Relaxed structures from a DFT study of these cases:
- HfCl4 adsorbed on a full inhibitor layer of methanethiol (bound by MeSH → CH3S* + ½ H2; 6.1 per nm²) on bare Cu(111)
- the reaction [CH3S]* + HfCl4 → Cl* + [CH3S]HfCl3 at a full inhibitor layer of methanethiol (bound by MeSH → CH3S* + ½ H2; 6.1 per nm²) on bare Cu(111)
- HfCl4 adsorbed on a full inhibitor layer of methanethiol (bound by MeSH → CH3S* + ½ H2; 6.1 per nm²), less one molecule per cell, on bare Cu(111)
- the reaction [CH3S]* + HfCl4 → Cl* + [CH3S]HfCl3 at a full inhibitor layer of methanethiol (bound by MeSH → CH3S* + ½ H2; 6.1 per nm²), less one molecule per cell, on bare Cu(111)

They can include metastable forms and reference structures, such as a clean host or a free molecule. Learned potentials proposed many of the starting structures, and made any amorphous part.

A slab (C9Cl4Cu108H27HfS9), relaxed in r2SCAN+rVV10 with the first 54 atoms held:
158
Lattice="13.0813 0 0 -6.5407 11.3288 0 0 0 27.5" pbc="T T F"
Cu 2.907 0 6
Cu 7.267 0 6
Cu 11.628 0 6
Cu 0.727 1.259 6
Cu 5.087 1.259 6
Cu 9.448 1.259 6
Cu -1.454 2.518 6
Cu 2.907 2.518 6
Cu 7.267 2.518 6
Cu 0.727 3.776 6
Cu 5.087 3.776 6
Cu 9.448 3.776 6
Cu -1.454 5.035 6
Cu 2.907 5.035 6
Cu 7.267 5.035 6
Cu -3.634 6.294 6
Cu 0.727 6.294 6
Cu 5.087 6.294 6
Cu -1.454 7.553 6
Cu 2.907 7.553 6
Cu 7.267 7.553 6
Cu -3.634 8.811 6
Cu 0.727 8.811 6
Cu 5.087 8.811 6
Cu -5.814 10.07 6
Cu -1.453 10.07 6
Cu 2.907 10.07 6
Cu 1.454 0 8.055
Cu 5.814 0 8.055
Cu 10.174 0 8.055
Cu -0.727 1.259 8.055
Cu 3.634 1.259 8.055
Cu 7.994 1.259 8.055
Cu 1.454 2.518 8.055
Cu 5.814 2.518 8.055
Cu 10.174 2.518 8.055
Cu -0.727 3.776 8.055
Cu 3.634 3.776 8.055
Cu 7.994 3.776 8.055
Cu -2.907 5.035 8.055
Cu 1.454 5.035 8.055
Cu 5.814 5.035 8.055
Cu -0.727 6.294 8.055
Cu 3.634 6.294 8.055
Cu 7.994 6.294 8.055
Cu -2.907 7.553 8.055
Cu 1.454 7.553 8.055
Cu 5.814 7.553 8.055
Cu -5.087 8.811 8.055
Cu -0.727 8.811 8.055
Cu 3.634 8.811 8.055
Cu -2.907 10.07 8.055
Cu 1.454 10.07 8.055
Cu 5.814 10.07 8.055
Cu 8.719 0.005 10.135
Cu 2.164 1.238 10.109
Cu 6.534 1.227 10.076
Cu -0.018 2.49 10.099
Cu 4.349 2.488 10.09
Cu 8.729 2.503 10.083
Cu 2.172 3.767 10.087
Cu 6.508 3.773 10.085
Cu -0.02 5.045 10.094
Cu 4.343 5.024 10.121
Cu 8.716 5.004 10.141
Cu -2.187 6.274 10.131
Cu 2.194 6.283 10.075
Cu 6.54 6.284 10.086
Cu 0.003 7.545 10.106
Cu 4.354 7.537 10.104
Cu 8.714 7.531 10.117
Cu -2.182 8.804 10.109
Cu 2.192 8.818 10.093
Cu 6.543 8.806 10.134
Cu -4.363 10.046 10.096
Cu -0.003 10.05 10.093
Cu 4.373 10.064 10.09
Cu -2.195 11.299 10.132
Cu 6.513 11.318 10.092
Cu 10.892 1.276 10.161
Cu 10.887 3.777 10.155
Cu 7.237 2.496 12.021
Cu 0.71 3.766 12.048
Cu 5.115 1.212 12.121
Cu 0.667 1.256 12.146
Cu 2.821 2.506 12.116
Cu 7.255 4.956 12.121
Cu 0.775 6.282 12.123
Cu 5.047 6.261 12.135
Cu -1.341 7.538 12.136
Cu 2.898 7.583 12.14
Cu -3.645 8.829 12.134
Cu 0.777 8.792 12.105
Cu 5.093 8.757 12.147
Cu 2.923 10.075 12.138
Cu 7.248 10.084 12.132
Cu 7.291 0.015 12.162
Cu 11.599 0.066 12.17
Cu 9.42 1.266 12.225
Cu -1.431 2.54 12.241
Cu 9.41 3.726 12.238
Cu 5.073 3.765 12.159
Cu -1.417 5.046 12.236
Cu 2.862 5.003 12.165
Cu 9.406 6.171 12.161
Cu 7.278 7.576 12.163
Cu -1.45 10.045 12.196
Cu -3.583 11.287 12.16
S -2.837 7.545 13.773
S 4.208 2.562 13.859
S 6.471 6.327 13.858
S 4.402 10.052 13.884
S 0.018 10.18 13.936
S -4.99 11.291 13.924
S 2.505 6.412 14.01
S 9.153 2.419 14.221
S -1.008 3.779 14.198
H 6.781 1.985 14.333
H 1.421 3.987 14.277
H 7.165 3.698 14.697
H 0.199 6.121 14.826
H 0.843 2.414 14.908
C 7.458 2.661 14.852
C 0.667 3.487 14.886
H -5.113 9.05 14.864
C 1.061 6.723 15.115
H 0.804 7.779 15.052
H 2.619 9.175 15.249
C -5.408 10.042 15.203
H 3.633 4.386 15.332
H 5.348 7.852 15.341
C 3.289 10.028 15.339
H 5.368 0.365 15.417
H 6.597 10.089 15.364
H 2.741 10.968 15.35
C 4.013 3.376 15.489
C 5.874 6.91 15.488
C -2.508 8.105 15.48
H -2.422 9.189 15.452
C -0.355 10.985 15.55
H -1.587 7.64 15.827
H 7.08 0.163 15.904
H 7.465 2.436 15.917
H 0.68 3.895 15.895
H 5.201 6.159 15.894
H 4.987 3.402 15.976
H 3.309 2.789 16.078
Cl 9.174 5.126 16.144
H 1.371 6.461 16.127
H 6.744 7.03 16.132
H -3.337 7.784 16.105
H -4.881 10.323 16.114
H 3.913 9.959 16.228
Cl 11.917 1.168 16.294
H -0.633 10.203 16.253
Hf 10.574 3.17 16.399
Cl -1.002 4.369 17.775
Cl 9.067 2.091 17.875

A slab (C9Cl4Cu108H27HfS9), relaxed in r2SCAN+rVV10 with the first 54 atoms held:
158
Lattice="13.0813 0 0 -6.5407 11.3288 0 0 0 27.5" pbc="T T F"
Cu 2.907 0 6
Cu 7.267 0 6
Cu 11.628 0 6
Cu 0.727 1.259 6
Cu 5.087 1.259 6
Cu 9.448 1.259 6
Cu -1.454 2.518 6
Cu 2.907 2.518 6
Cu 7.267 2.518 6
Cu 0.727 3.776 6
Cu 5.087 3.776 6
Cu 9.448 3.776 6
Cu -1.454 5.035 6
Cu 2.907 5.035 6
Cu 7.267 5.035 6
Cu -3.634 6.294 6
Cu 0.727 6.294 6
Cu 5.087 6.294 6
Cu -1.454 7.553 6
Cu 2.907 7.553 6
Cu 7.267 7.553 6
Cu -3.634 8.811 6
Cu 0.727 8.811 6
Cu 5.087 8.811 6
Cu -5.814 10.07 6
Cu -1.453 10.07 6
Cu 2.907 10.07 6
Cu 1.454 0 8.055
Cu 5.814 0 8.055
Cu 10.174 0 8.055
Cu -0.727 1.259 8.055
Cu 3.634 1.259 8.055
Cu 7.994 1.259 8.055
Cu 1.454 2.518 8.055
Cu 5.814 2.518 8.055
Cu 10.174 2.518 8.055
Cu -0.727 3.776 8.055
Cu 3.634 3.776 8.055
Cu 7.994 3.776 8.055
Cu -2.907 5.035 8.055
Cu 1.454 5.035 8.055
Cu 5.814 5.035 8.055
Cu -0.727 6.294 8.055
Cu 3.634 6.294 8.055
Cu 7.994 6.294 8.055
Cu -2.907 7.553 8.055
Cu 1.454 7.553 8.055
Cu 5.814 7.553 8.055
Cu -5.087 8.811 8.055
Cu -0.727 8.811 8.055
Cu 3.634 8.811 8.055
Cu -2.907 10.07 8.055
Cu 1.454 10.07 8.055
Cu 5.814 10.07 8.055
Cu 8.713 0.01 10.142
Cu 2.162 1.233 10.104
Cu 6.527 1.244 10.09
Cu -0.023 2.476 10.092
Cu 4.356 2.497 10.089
Cu 8.729 2.509 10.12
Cu 2.177 3.754 10.084
Cu 6.52 3.786 10.094
Cu 10.882 3.767 10.129
Cu -0.014 5.026 10.087
Cu 4.347 5.031 10.126
Cu 8.718 5.046 10.135
Cu -2.184 6.26 10.129
Cu 2.199 6.277 10.081
Cu 6.535 6.294 10.085
Cu 0.008 7.525 10.091
Cu 4.349 7.545 10.111
Cu 8.711 7.534 10.114
Cu -2.176 8.789 10.098
Cu 2.177 8.807 10.107
Cu -4.368 10.049 10.086
Cu 0.013 10.05 10.079
Cu 4.356 10.063 10.089
Cu -2.181 11.293 10.121
Cu 6.51 11.31 10.094
Cu 10.868 1.261 10.169
Cu 6.536 8.793 10.152
Cu 0.717 3.731 12.04
Cu 7.232 0.039 12.132
Cu 11.603 0.053 12.138
Cu 5.088 1.203 12.136
Cu 2.837 2.478 12.116
Cu 7.232 2.539 12.062
Cu 5.108 3.809 12.149
Cu 7.248 5.039 12.129
Cu 0.781 6.225 12.125
Cu 5.063 6.27 12.145
Cu -1.351 7.459 12.116
Cu 0.717 8.728 12.117
Cu -3.652 8.84 12.114
Cu 2.849 10.075 12.131
Cu 7.256 10.058 12.142
Cu -3.563 11.272 12.13
Cu 0.666 1.253 12.155
Cu 11.601 2.504 12.192
Cu 9.4 3.8 12.169
Cu -1.407 4.998 12.208
Cu 2.877 4.962 12.168
Cu -3.606 6.284 12.217
Cu 7.31 7.512 12.184
Cu 2.882 7.564 12.154
Cu 5.083 8.783 12.162
Cu -1.409 10.004 12.16
Cu 9.365 1.32 12.342
S 4.269 2.566 13.82
S 4.283 10.049 13.832
S 1.468 0.013 13.897
S -2.861 7.75 13.854
S 0.265 10.031 13.914
S 2.389 6.327 13.994
S 6.044 6.992 14.028
S -1.126 3.614 14.138
H 1.278 3.796 14.398
H 6.671 1.218 14.491
Cl 8.885 4.746 14.497
S 9.047 1.467 14.67
H 0.056 6.109 14.784
H 7.088 2.886 14.943
H 5.961 4.703 14.882
H -1.858 10.702 14.936
C 0.47 3.367 14.992
C 7.319 1.834 15.107
H 0.629 2.3 15.122
C 0.957 6.621 15.118
H 0.78 7.696 15.144
H 6.938 9.54 15.146
C 5.915 5.695 15.323
H 8.291 7.613 15.281
H 3.349 8.43 15.324
C -0.969 10.166 15.271
C 3.684 9.46 15.448
C -5.903 10.581 15.353
C -3.74 7.838 15.457
H 6.272 11.152 15.544
C 3.741 2.811 15.554
H 3.307 3.807 15.642
H -1.231 9.157 15.583
H 2.87 10.121 15.747
H 3.003 2.046 15.794
H 4.946 5.849 15.798
H -3.62 8.852 15.835
H 0.403 3.869 15.957
H 6.721 5.825 16.044
Hf 10.175 3.336 16.136
H 1.244 6.259 16.105
H -3.29 7.113 16.13
H -0.484 10.701 16.087
H 7.178 1.595 16.159
H 4.618 2.719 16.194
H 4.507 9.52 16.158
H -5.222 10.668 16.199
Cl -1.743 5.228 17.046
Cl 11.573 1.667 17.077
Cl 8.443 3.39 17.737

A slab (C9Cl4Cu108H27HfS9), relaxed in r2SCAN+rVV10 with the first 54 atoms held:
158
Lattice="13.0813 0 0 -6.5407 11.3288 0 0 0 27.5" pbc="T T F"
Cu 2.907 0 6
Cu 7.267 0 6
Cu 11.628 0 6
Cu 0.727 1.259 6
Cu 5.087 1.259 6
Cu 9.448 1.259 6
Cu -1.454 2.518 6
Cu 2.907 2.518 6
Cu 7.267 2.518 6
Cu 0.727 3.776 6
Cu 5.087 3.776 6
Cu 9.448 3.776 6
Cu -1.454 5.035 6
Cu 2.907 5.035 6
Cu 7.267 5.035 6
Cu -3.634 6.294 6
Cu 0.727 6.294 6
Cu 5.087 6.294 6
Cu -1.454 7.553 6
Cu 2.907 7.553 6
Cu 7.267 7.553 6
Cu -3.634 8.811 6
Cu 0.727 8.811 6
Cu 5.087 8.811 6
Cu -5.814 10.07 6
Cu -1.453 10.07 6
Cu 2.907 10.07 6
Cu 1.454 0 8.055
Cu 5.814 0 8.055
Cu 10.174 0 8.055
Cu -0.727 1.259 8.055
Cu 3.634 1.259 8.055
Cu 7.994 1.259 8.055
Cu 1.454 2.518 8.055
Cu 5.814 2.518 8.055
Cu 10.174 2.518 8.055
Cu -0.727 3.776 8.055
Cu 3.634 3.776 8.055
Cu 7.994 3.776 8.055
Cu -2.907 5.035 8.055
Cu 1.454 5.035 8.055
Cu 5.814 5.035 8.055
Cu -0.727 6.294 8.055
Cu 3.634 6.294 8.055
Cu 7.994 6.294 8.055
Cu -2.907 7.553 8.055
Cu 1.454 7.553 8.055
Cu 5.814 7.553 8.055
Cu -5.087 8.811 8.055
Cu -0.727 8.811 8.055
Cu 3.634 8.811 8.055
Cu -2.907 10.07 8.055
Cu 1.454 10.07 8.055
Cu 5.814 10.07 8.055
Cu 2.164 1.24 10.103
Cu 6.534 1.235 10.072
Cu -0.02 2.487 10.094
Cu 4.349 2.501 10.084
Cu 8.731 2.501 10.083
Cu 2.176 3.778 10.092
Cu 6.518 3.779 10.085
Cu -0.028 5.032 10.078
Cu 4.343 5.032 10.117
Cu 8.724 5.004 10.149
Cu -2.185 6.266 10.119
Cu 2.189 6.282 10.077
Cu 6.542 6.284 10.085
Cu -0.017 7.548 10.102
Cu 4.349 7.54 10.101
Cu 8.725 7.533 10.124
Cu -2.18 8.804 10.094
Cu 2.177 8.804 10.12
Cu 6.543 8.803 10.131
Cu -4.362 10.049 10.09
Cu 0.008 10.054 10.072
Cu 4.368 10.058 10.088
Cu -2.189 11.304 10.121
Cu 2.179 11.327 10.135
Cu 6.514 11.312 10.09
Cu 10.894 1.271 10.157
Cu 10.883 3.77 10.159
Cu 7.244 2.495 12.023
Cu 0.708 3.771 12.037
Cu 7.268 0.009 12.147
Cu 5.113 1.226 12.105
Cu 0.669 1.257 12.132
Cu 2.815 2.515 12.104
Cu 5.097 3.796 12.141
Cu 7.288 4.955 12.132
Cu 0.724 6.28 12.069
Cu 5.059 6.278 12.122
Cu -1.427 7.517 12.15
Cu 0.713 8.765 12.134
Cu 5.1 8.753 12.147
Cu -3.605 8.853 12.132
Cu -1.406 10.042 12.147
Cu 2.904 10.049 12.142
Cu -5.814 10.077 12.131
Cu 11.608 0.055 12.158
Cu 9.419 1.234 12.213
Cu -1.435 2.527 12.241
Cu -1.421 5.022 12.243
Cu 2.85 5.02 12.198
Cu 9.455 6.168 12.179
Cu 2.868 7.564 12.165
Cu 7.314 7.586 12.154
Cu -3.558 11.295 12.151
Cu 9.41 3.701 12.255
S 4.233 2.593 13.811
S 6.51 6.32 13.819
S -2.907 7.507 13.862
S 4.397 10.046 13.868
S -4.985 11.301 13.899
S 0.065 10.168 13.975
S 2.825 6.37 14.062
S 9.142 2.322 14.219
S -1.058 3.775 14.207
H 1.366 4.044 14.274
H 6.828 1.668 14.364
H 0.431 6.157 14.581
H 0.833 2.433 14.846
H 7.056 3.405 14.764
C 7.444 2.396 14.888
C 0.629 3.5 14.869
C 1.296 6.635 15.041
H -4.78 9.179 15.045
H -2.134 10.08 15.029
H 5.09 0.39 15.068
H 1.112 7.706 15.111
H 6.673 9.908 15.247
C -5.336 10.097 15.238
C -1.229 10.661 15.197
C -1.951 7.37 15.418
H 5.46 7.78 15.407
H -1.093 8.035 15.36
H 2.856 8.994 15.377
C 3.365 9.956 15.378
H 2.653 10.779 15.358
C 3.988 3.216 15.513
H 3.631 4.245 15.45
H -1.639 6.334 15.528
C 6.054 6.873 15.501
H 7.496 2.142 15.946
H 0.639 3.865 15.895
H 3.254 2.578 16.004
H 4.943 3.171 16.035
H 5.472 6.083 15.97
H 1.454 6.213 16.035
H 6.978 7.043 16.05
Cl 9.024 4.973 16.19
H -2.612 7.638 16.24
H 4.03 10.059 16.233
H -0.823 10.469 16.19
H -5.03 10.56 16.175
Cl 11.966 1.155 16.294
Hf 10.526 3.089 16.406
Cl -1.081 4.366 17.749
Cl 9.123 1.953 17.929

A slab (C9Cu108H27S9), relaxed in r2SCAN+rVV10 with the first 54 atoms held:
153
Lattice="13.0813 0 0 -6.5407 11.3288 0 0 0 25" pbc="T T F"
Cu 2.907 0 6
Cu 7.267 0 6
Cu 11.628 0 6
Cu 0.727 1.259 6
Cu 5.087 1.259 6
Cu 9.448 1.259 6
Cu -1.454 2.518 6
Cu 2.907 2.518 6
Cu 7.267 2.518 6
Cu 0.727 3.776 6
Cu 5.087 3.776 6
Cu 9.448 3.776 6
Cu -1.454 5.035 6
Cu 2.907 5.035 6
Cu 7.267 5.035 6
Cu -3.634 6.294 6
Cu 0.727 6.294 6
Cu 5.087 6.294 6
Cu -1.454 7.553 6
Cu 2.907 7.553 6
Cu 7.267 7.553 6
Cu -3.634 8.811 6
Cu 0.727 8.811 6
Cu 5.087 8.811 6
Cu -5.814 10.07 6
Cu -1.453 10.07 6
Cu 2.907 10.07 6
Cu 1.454 0 8.056
Cu 5.814 0 8.056
Cu 10.174 0 8.056
Cu -0.727 1.259 8.056
Cu 3.634 1.259 8.056
Cu 7.994 1.259 8.056
Cu 1.454 2.518 8.056
Cu 5.814 2.518 8.056
Cu 10.174 2.518 8.056
Cu -0.727 3.776 8.056
Cu 3.634 3.776 8.056
Cu 7.994 3.776 8.056
Cu -2.907 5.035 8.056
Cu 1.454 5.035 8.056
Cu 5.814 5.035 8.056
Cu -0.727 6.294 8.056
Cu 3.634 6.294 8.056
Cu 7.994 6.294 8.056
Cu -2.907 7.553 8.056
Cu 1.454 7.553 8.056
Cu 5.814 7.553 8.056
Cu -5.087 8.811 8.056
Cu -0.727 8.811 8.056
Cu 3.634 8.811 8.056
Cu -2.907 10.07 8.056
Cu 1.454 10.07 8.056
Cu 5.814 10.07 8.056
Cu 2.172 1.241 10.127
Cu 6.551 1.255 10.093
Cu 10.889 1.259 10.127
Cu -0.004 2.498 10.094
Cu 4.35 2.497 10.091
Cu 8.73 2.513 10.077
Cu 2.159 3.756 10.121
Cu 6.522 3.76 10.109
Cu 10.893 3.772 10.125
Cu 0.002 5.034 10.087
Cu 4.351 5.017 10.133
Cu 8.724 5.039 10.116
Cu -2.177 6.285 10.091
Cu 2.192 6.273 10.084
Cu 6.534 6.285 10.087
Cu -0.007 7.531 10.125
Cu 4.343 7.528 10.121
Cu 8.691 7.549 10.103
Cu -2.188 8.799 10.124
Cu 2.177 8.803 10.112
Cu 6.535 8.804 10.145
Cu -4.362 10.052 10.094
Cu 0.011 10.056 10.075
Cu 4.368 10.051 10.08
Cu -2.181 11.31 10.121
Cu 2.174 11.315 10.119
Cu 6.518 11.32 10.094
Cu 11.596 0.033 12.137
Cu 0.683 1.244 12.137
Cu 5.141 1.234 12.108
Cu 7.312 2.522 12.125
Cu 0.705 3.755 12.141
Cu 7.282 5.005 12.095
Cu -1.428 5.061 12.129
Cu -3.627 6.298 12.132
Cu 0.774 6.269 12.145
Cu -3.665 8.802 12.146
Cu 0.731 8.781 12.135
Cu 5.071 8.759 12.15
Cu -1.415 10.031 12.146
Cu 2.914 10.054 12.14
Cu 7.249 10.066 12.139
Cu 7.274 0.025 12.15
Cu 9.414 1.233 12.163
Cu 2.855 2.496 12.156
Cu 11.616 2.476 12.162
Cu 5.115 3.753 12.18
Cu 9.442 3.829 12.172
Cu 2.883 4.981 12.16
Cu 5.06 6.25 12.165
Cu -1.383 7.502 12.176
Cu 2.891 7.568 12.164
Cu 7.251 7.56 12.202
Cu -3.544 11.268 12.156
S 4.264 2.571 13.915
S -2.81 7.508 13.942
S 4.427 10.104 13.917
S -4.966 11.254 13.913
S 9.035 2.534 13.998
S -0.711 3.662 13.957
S 6.44 6.332 13.961
S 2.303 6.381 14.004
S 0.047 10.176 13.958
H 7.062 3.574 14.938
H 4.764 0.077 15.001
H 6.911 1.793 14.953
H 0.947 2.267 15.046
H 0.093 6.046 14.994
H 0.595 7.756 15.044
H -4.787 9.111 15.036
C 7.583 2.635 15.119
H -2.572 5.381 15.087
C 0.559 3.269 15.229
H 1.365 3.998 15.161
H 3.658 4.506 15.233
H 8.831 5.99 15.164
C -3.196 6.26 15.241
C 0.925 6.727 15.182
H 5.176 7.996 15.183
H 2.655 11.118 15.207
H 2.618 9.335 15.326
H -1.893 9.644 15.296
C -5.276 10.056 15.27
C 3.255 10.218 15.326
C -1.22 10.502 15.254
H 6.727 9.919 15.354
C 4.13 3.55 15.459
C 5.674 7.068 15.46
H 5.132 3.705 15.857
H 4.951 6.361 15.861
H 7.976 2.613 16.136
H 3.527 2.98 16.165
H 0.07 3.324 16.201
H 1.318 6.578 16.188
H -2.984 6.722 16.206
H 6.469 7.256 16.181
H 3.849 10.268 16.239
H -4.869 10.485 16.186
H -0.693 10.625 16.2

A slab (C9Cu108H27S9), relaxed in r2SCAN+rVV10 with the first 54 atoms held:
153
Lattice="13.0813 0 0 -6.5407 11.3288 0 0 0 25" pbc="T T F"
Cu 2.907 0 6
Cu 7.267 0 6
Cu 11.628 0 6
Cu 0.727 1.259 6
Cu 5.087 1.259 6
Cu 9.448 1.259 6
Cu -1.454 2.518 6
Cu 2.907 2.518 6
Cu 7.267 2.518 6
Cu 0.727 3.776 6
Cu 5.087 3.776 6
Cu 9.448 3.776 6
Cu -1.454 5.035 6
Cu 2.907 5.035 6
Cu 7.267 5.035 6
Cu -3.634 6.294 6
Cu 0.727 6.294 6
Cu 5.087 6.294 6
Cu -1.454 7.553 6
Cu 2.907 7.553 6
Cu 7.267 7.553 6
Cu -3.634 8.811 6
Cu 0.727 8.811 6
Cu 5.087 8.811 6
Cu -5.814 10.07 6
Cu -1.453 10.07 6
Cu 2.907 10.07 6
Cu 1.454 0 8.056
Cu 5.814 0 8.056
Cu 10.174 0 8.056
Cu -0.727 1.259 8.056
Cu 3.634 1.259 8.056
Cu 7.994 1.259 8.056
Cu 1.454 2.518 8.056
Cu 5.814 2.518 8.056
Cu 10.174 2.518 8.056
Cu -0.727 3.776 8.056
Cu 3.634 3.776 8.056
Cu 7.994 3.776 8.056
Cu -2.907 5.035 8.056
Cu 1.454 5.035 8.056
Cu 5.814 5.035 8.056
Cu -0.727 6.294 8.056
Cu 3.634 6.294 8.056
Cu 7.994 6.294 8.056
Cu -2.907 7.553 8.056
Cu 1.454 7.553 8.056
Cu 5.814 7.553 8.056
Cu -5.087 8.811 8.056
Cu -0.727 8.811 8.056
Cu 3.634 8.811 8.056
Cu -2.907 10.07 8.056
Cu 1.454 10.07 8.056
Cu 5.814 10.07 8.056
Cu 13.066 0.004 10.114
Cu 2.165 1.244 10.131
Cu 6.524 1.247 10.115
Cu 10.888 1.243 10.105
Cu 0.004 2.519 10.079
Cu 4.346 2.508 10.08
Cu 8.725 2.498 10.073
Cu 2.166 3.765 10.137
Cu 6.546 3.754 10.095
Cu 10.886 3.78 10.114
Cu -0.015 5.019 10.131
Cu 4.343 5.024 10.116
Cu 8.707 5.019 10.104
Cu -2.176 6.295 10.08
Cu 2.165 6.285 10.08
Cu 6.545 6.275 10.073
Cu -0.014 7.541 10.136
Cu 4.366 7.53 10.095
Cu 8.705 7.556 10.113
Cu -2.195 8.795 10.132
Cu 2.163 8.799 10.116
Cu 6.528 8.796 10.105
Cu -4.356 10.072 10.08
Cu -0.014 10.06 10.081
Cu 4.364 10.051 10.073
Cu -2.194 11.317 10.136
Cu 2.185 11.306 10.095
Cu 7.317 0.011 12.094
Cu 2.884 2.505 12.143
Cu 7.305 2.497 12.138
Cu 11.614 2.519 12.081
Cu 5.136 3.788 12.093
Cu 0.704 6.278 12.141
Cu 5.125 6.273 12.138
Cu 9.433 6.294 12.079
Cu 2.959 7.562 12.095
Cu 2.944 10.048 12.138
Cu -1.477 10.056 12.142
Cu 7.254 10.071 12.082
Cu 2.859 0.005 12.196
Cu 11.602 0.03 12.156
Cu 0.664 1.226 12.17
Cu 9.448 1.221 12.154
Cu 5.105 1.257 12.171
Cu 0.679 3.78 12.197
Cu 9.422 3.806 12.156
Cu -1.517 5.003 12.171
Cu 2.924 5.035 12.172
Cu 7.267 4.997 12.155
Cu -1.502 7.556 12.198
Cu 7.241 7.582 12.156
Cu -3.697 8.777 12.169
Cu 0.745 8.807 12.171
Cu 5.088 8.774 12.155
S 4.29 2.526 13.905
S 2.105 6.31 13.906
S -0.071 10.078 13.902
S 0.629 2.456 14.048
S 8.89 2.5 13.969
S -1.549 6.231 14.05
S 6.714 6.275 13.97
S -3.734 10.008 14.046
S 4.529 10.053 13.969
H 11.61 1.585 14.926
H -1.452 3.37 14.918
H 9.437 5.357 14.933
H -3.636 7.142 14.908
H 7.248 9.141 14.928
H -5.811 10.926 14.922
H 6.959 1.535 15.077
C -0.867 2.472 15.112
H 6.895 3.321 15.09
H 4.776 5.309 15.066
C -3.045 6.249 15.112
H 4.718 7.096 15.091
H 2.615 9.078 15.096
C -5.227 10.026 15.114
H 2.516 10.863 15.069
C 7.536 2.449 15.215
C 5.355 6.22 15.211
C 3.174 10.007 15.215
H 4.535 0.583 15.336
H 2.378 4.365 15.329
H 0.163 8.139 15.339
C 1.897 5.334 15.448
C 4.067 1.559 15.451
C -0.297 9.119 15.453
H 2.995 1.448 15.617
H 0.828 5.208 15.615
H -1.368 9.017 15.623
H -0.516 2.474 16.145
H -2.696 6.263 16.145
H -4.873 10.026 16.146
H 8.01 2.458 16.196
H 5.827 6.221 16.194
H 3.647 10.048 16.196
H 4.528 2.124 16.261
H 2.352 5.902 16.26
H 0.172 9.683 16.259
